Relaxed structures: I4/mmm WSi2(110) on Pnma Ni2Ge(101)

4 cells of WSi2(110) on 2 of Ni2Ge(101), with [001] along [010]; the film is strained by −2.8% and −3.2% in the plane and +0.8% along its normal. The learned potential PET-MAD placed the film on the substrate, for up to three pairs of terminations. DFT then relaxed up to 6 Å on each side of the interface, with the rest of the substrate held and the rest of the film rigid, and the same atoms of each slab alone.

The interface (24 Ge, 48 Ni, 48 Si and 24 W atoms), relaxed in r2SCAN+rVV10:
144
Lattice="7.5734 0 0 0 8.7691 0 0 0 38.4" pbc="T T F"
Ge 2.842 5.886 7.01
Ge 6.629 5.886 7.01
Ni 0.95 1.813 7.06
Ni 4.736 1.813 7.06
Ni 2.844 0.198 7.379
Ni 6.63 0.198 7.379
Ni 0.948 7.082 7.439
Ni 4.735 7.082 7.439
Ge 2.843 2.943 7.577
Ge 6.63 2.943 7.577
Ni 0.949 4.497 7.613
Ni 4.736 4.497 7.613
Ge 0.948 0.239 8.767
Ge 4.735 0.239 8.767
Ni 2.842 7.241 9.185
Ni 6.629 7.241 9.185
Ni 0.948 2.635 9.424
Ni 4.735 2.635 9.424
Ni 2.842 4.509 9.399
Ni 6.629 4.509 9.399
Ge 0.949 5.871 9.633
Ge 4.736 5.871 9.633
Ni 2.842 0.86 10.026
Ni 6.628 0.86 10.026
Ni 0.947 7.891 10.887
Ni 4.734 7.891 10.887
Ge 2.84 2.902 11.101
Ge 6.627 2.902 11.101
Ni 0.947 4.252 11.364
Ni 4.734 4.252 11.364
Ni 2.839 6.161 11.438
Ni 6.626 6.161 11.438
Ni 0.947 1.564 11.811
Ni 4.733 1.564 11.811
Ge 2.84 8.575 12.086
Ge 6.627 8.575 12.086
Ge 0.947 6.023 12.889
Ge 4.733 6.023 12.889
Ni 2.831 4.22 13.187
Ni 6.626 4.209 13.165
Ni 2.842 1.652 13.542
Ni 4.748 8.432 13.532
Ni 6.609 1.571 13.634
Ni 0.937 8.458 13.554
Ge 0.921 2.875 13.932
Ge 4.737 2.924 13.898
Ni 2.842 6.691 14.039
Ni 6.638 6.733 14.053
Ni 0.874 4.959 14.995
Ni 4.798 4.979 14.982
Ge 2.836 8.751 15.135
Ge 6.622 8.745 15.343
Ni 4.686 1.296 15.675
Ni 2.712 3.223 15.65
Ni 6.663 3.201 15.661
Ni 0.947 1.224 15.82
Ni 1.029 7.328 15.847
Ni 4.711 7.44 15.843
Ge 2.811 5.597 16.109
Ge 6.654 5.77 16.222
Ge 4.661 3.24 17.041
Ge 0.882 3.106 17.253
Ni 4.784 5.649 17.495
Ni 6.741 7.829 17.646
Ge 1.399 8.671 17.738
Ge 4.375 8.688 17.743
Ni 6.367 1.61 17.856
Ni 0.747 5.654 17.873
Ni 2.838 1.819 17.989
Ni 6.507 4.101 18.132
Ni 2.818 4.26 18.127
Ni 2.802 6.811 18.096
Si 5.891 7.498 19.846
Si 7.157 0.93 19.935
W 0.843 3.138 19.928
Si 2.094 5.399 19.936
Si 7.137 5.401 19.9
Si 2.105 0.962 20.013
Si 3.396 3.101 19.968
Si 5.872 3.082 19.978
W 4.623 5.336 20.023
W 0.846 7.566 20.019
W 4.643 0.934 20.071
Si 3.402 7.563 20.081
Si 7.159 3.148 22.215
Si 2.103 3.153 22.216
Si 3.368 5.338 22.242
Si 5.895 5.342 22.233
Si 7.145 7.532 22.242
W 0.848 0.963 22.299
Si 3.368 0.965 22.291
Si 5.909 0.958 22.271
W 4.631 3.152 22.294
W 0.843 5.336 22.256
Si 2.102 7.534 22.282
W 4.631 7.535 22.308
Si 2.108 5.34 24.546
Si 7.155 5.34 24.544
Si 2.106 0.96 24.56
W 4.633 0.958 24.562
Si 7.157 0.96 24.561
W 0.845 3.153 24.552
Si 3.367 3.153 24.552
Si 5.898 3.152 24.552
W 4.633 5.342 24.555
W 0.844 7.532 24.553
Si 3.37 7.533 24.555
Si 5.897 7.532 24.564
W 0.845 0.958 26.84
Si 3.372 0.958 26.839
Si 5.893 0.957 26.84
Si 2.106 3.15 26.84
W 4.632 3.151 26.84
Si 7.159 3.15 26.839
W 0.845 5.343 26.84
Si 3.372 5.342 26.839
Si 5.893 5.342 26.84
Si 2.106 7.534 26.84
W 4.632 7.535 26.84
Si 7.159 7.535 26.839
Si 2.115 0.959 29.142
W 4.632 0.96 29.063
Si 7.15 0.96 29.143
W 0.846 3.152 29.063
Si 3.364 3.152 29.143
Si 5.902 3.151 29.142
Si 2.115 5.343 29.142
W 4.632 5.345 29.063
Si 7.15 5.345 29.143
W 0.846 7.537 29.063
Si 3.364 7.537 29.143
Si 5.902 7.536 29.142
W 0.846 0.957 31.292
W 4.633 3.15 31.292
W 0.846 5.342 31.292
W 4.633 7.534 31.292
Si 3.391 0.959 31.485
Si 5.871 0.957 31.485
Si 2.084 3.15 31.485
Si 7.178 3.151 31.485
Si 3.391 5.343 31.485
Si 5.871 5.342 31.485
Si 2.084 7.534 31.485
Si 7.178 7.536 31.485

The strained slab of I4/mmm WSi2(110) alone (48 Si and 24 W atoms), relaxed in r2SCAN+rVV10:
72
Lattice="7.5734 0 0 0 8.7691 0 0 0 25.6" pbc="T T F"
Si 2.092 0.948 7.019
Si 7.182 0.949 7.019
Si 3.395 3.141 7.02
Si 5.879 3.14 7.019
Si 2.092 5.333 7.019
Si 7.182 5.333 7.019
Si 3.395 7.526 7.02
Si 5.879 7.525 7.019
W 4.637 0.948 7.177
W 0.851 3.141 7.177
W 4.637 5.333 7.177
W 0.851 7.525 7.177
Si 3.375 0.949 9.336
Si 5.901 0.949 9.335
Si 2.114 3.141 9.335
Si 7.162 3.141 9.336
Si 3.375 5.333 9.336
Si 5.901 5.333 9.335
Si 2.114 7.525 9.335
Si 7.162 7.525 9.336
W 0.851 0.949 9.39
W 4.638 3.141 9.39
W 0.851 5.333 9.39
W 4.638 7.525 9.39
Si 2.12 0.948 11.644
Si 7.159 0.948 11.644
Si 3.372 3.14 11.644
Si 5.907 3.14 11.644
Si 2.12 5.333 11.644
Si 7.159 5.333 11.644
Si 3.372 7.525 11.644
Si 5.907 7.525 11.644
W 4.639 0.948 11.65
W 0.853 3.14 11.65
W 4.639 5.333 11.65
W 0.853 7.525 11.65
W 0.854 0.948 13.933
Si 3.38 0.947 13.933
Si 5.901 0.947 13.934
Si 2.114 3.139 13.934
W 4.64 3.14 13.933
Si 7.167 3.14 13.933
W 0.854 5.332 13.933
Si 3.38 5.332 13.933
Si 5.901 5.331 13.934
Si 2.114 7.524 13.934
W 4.64 7.525 13.933
Si 7.167 7.524 13.933
Si 2.123 0.949 16.236
W 4.641 0.95 16.157
Si 7.159 0.95 16.237
W 0.854 3.142 16.157
Si 3.372 3.142 16.237
Si 5.91 3.141 16.236
Si 2.123 5.333 16.236
W 4.641 5.334 16.157
Si 7.159 5.334 16.237
W 0.854 7.527 16.157
Si 3.372 7.527 16.237
Si 5.91 7.525 16.236
W 0.854 0.947 18.386
W 4.641 3.139 18.386
W 0.854 5.331 18.386
W 4.641 7.524 18.386
Si 3.399 0.949 18.579
Si 5.879 0.947 18.579
Si 2.092 3.139 18.579
Si 7.186 3.141 18.579
Si 3.399 5.333 18.579
Si 5.879 5.332 18.579
Si 2.092 7.524 18.579
Si 7.186 7.525 18.579

The interface (24 Ge, 48 Ni, 48 Si and 24 W atoms), relaxed in r2SCAN+rVV10:
144
Lattice="7.5734 0 0 0 8.7691 0 0 0 38.4" pbc="T T F"
Ge 0.951 3.148 6.819
Ge 4.737 3.148 6.819
Ni 2.843 1.459 7.225
Ni 6.63 1.459 7.225
Ge 0.952 0.029 7.361
Ge 4.738 0.029 7.361
Ni 2.845 7.533 7.503
Ni 6.632 7.533 7.503
Ni 0.95 5.469 7.559
Ni 4.736 5.469 7.559
Ni 2.843 3.754 8.038
Ni 6.63 3.754 8.038
Ni 0.947 1.962 8.916
Ni 4.734 1.962 8.916
Ge 2.842 5.837 9.047
Ge 6.628 5.837 9.047
Ni 0.949 7.261 9.29
Ni 4.736 7.261 9.29
Ni 2.839 0.321 9.457
Ni 6.626 0.321 9.457
Ni 0.949 4.425 9.849
Ni 4.736 4.425 9.849
Ge 2.841 2.69 10.11
Ge 6.627 2.69 10.11
Ge 0.946 0.185 10.882
Ge 4.733 0.185 10.882
Ni 2.84 7.178 11.138
Ni 6.627 7.178 11.138
Ni 0.947 2.552 11.577
Ni 4.733 2.552 11.577
Ni 2.841 4.521 11.601
Ni 6.628 4.521 11.601
Ge 0.948 5.883 11.797
Ge 4.735 5.883 11.797
Ni 2.84 0.84 12.084
Ni 6.627 0.84 12.084
Ni 0.947 7.904 13.01
Ni 4.733 7.904 13.01
Ge 2.84 2.875 13.316
Ge 6.626 2.873 13.324
Ni 0.947 4.255 13.512
Ni 4.733 4.256 13.515
Ni 2.839 6.224 13.521
Ni 6.628 6.206 13.509
Ni 0.957 1.6 13.985
Ni 4.722 1.599 13.984
Ge 2.839 8.626 14.229
Ge 6.627 8.613 14.224
Ge 0.955 6.139 14.891
Ge 4.724 6.146 14.887
Ni 2.838 4.204 15.311
Ni 6.628 4.235 15.309
Ni 6.626 1.628 15.717
Ni 2.839 1.603 15.811
Ni 0.971 8.526 15.781
Ni 4.707 8.527 15.782
Ni 6.627 6.837 16.028
Ni 2.839 6.757 16.134
Ge 0.954 2.833 16.262
Ge 4.724 2.834 16.261
Ni 0.943 5.044 16.867
Ni 4.737 5.045 16.86
Ge 2.837 8.702 17.439
Ge 6.624 8.767 17.409
Ni 6.625 3.229 17.777
Ni 2.837 3.043 17.931
Ge 6.624 5.58 18.01
Ni 0.905 1.226 18.149
Ni 4.769 1.227 18.147
Ge 2.842 5.469 18.065
Ni 0.906 7.4 18.167
Ni 4.767 7.4 18.167
Si 1.591 2.307 19.998
Si 4.081 2.306 19.997
Si 0.294 0.013 20.068
W 2.836 0.007 20.052
Si 5.378 0.013 20.067
W 6.623 2.224 20.15
Si 0.306 4.377 20.152
Si 5.365 4.377 20.155
Si 1.562 6.559 20.199
Si 4.11 6.56 20.2
W 2.836 4.424 20.345
W 6.623 6.578 20.266
Si 1.575 0.028 22.363
Si 4.096 0.028 22.363
W 6.622 0.02 22.445
Si 0.314 2.204 22.377
W 2.836 2.191 22.425
Si 5.358 2.204 22.377
Si 1.562 4.4 22.47
Si 4.109 4.4 22.47
W 6.622 4.402 22.468
Si 0.318 6.604 22.457
W 2.836 6.621 22.473
Si 5.354 6.604 22.457
Si 0.314 0.026 24.706
W 2.836 0.024 24.723
Si 5.358 0.026 24.706
Si 1.572 2.209 24.7
Si 4.099 2.209 24.7
W 6.622 2.215 24.716
Si 0.31 4.402 24.734
W 2.836 4.405 24.731
Si 5.361 4.402 24.734
Si 1.572 6.605 24.732
Si 4.099 6.605 24.732
W 6.622 6.596 24.732
Si 1.576 0.02 27.005
Si 4.096 0.02 27.006
W 6.622 0.021 27.006
Si 0.309 2.212 27.006
W 2.836 2.213 27.006
Si 5.362 2.212 27.005
Si 1.576 4.405 27.005
Si 4.096 4.404 27.006
W 6.622 4.405 27.006
Si 0.309 6.597 27.006
W 2.836 6.598 27.006
Si 5.362 6.597 27.005
W 2.836 0.023 29.229
W 6.623 2.215 29.229
W 2.836 4.407 29.229
W 6.623 6.599 29.229
Si 0.318 0.021 29.308
Si 5.354 0.023 29.309
Si 1.567 2.215 29.309
Si 4.105 2.214 29.308
Si 0.318 4.406 29.308
Si 5.354 4.407 29.309
Si 1.567 6.6 29.309
Si 4.105 6.598 29.308
W 6.623 0.02 31.458
W 2.836 2.212 31.458
W 6.623 4.404 31.458
W 2.836 6.597 31.458
Si 1.595 0.021 31.651
Si 4.074 0.02 31.651
Si 0.287 2.212 31.651
Si 5.381 2.214 31.651
Si 1.595 4.406 31.651
Si 4.074 4.404 31.651
Si 0.287 6.597 31.651
Si 5.381 6.598 31.651
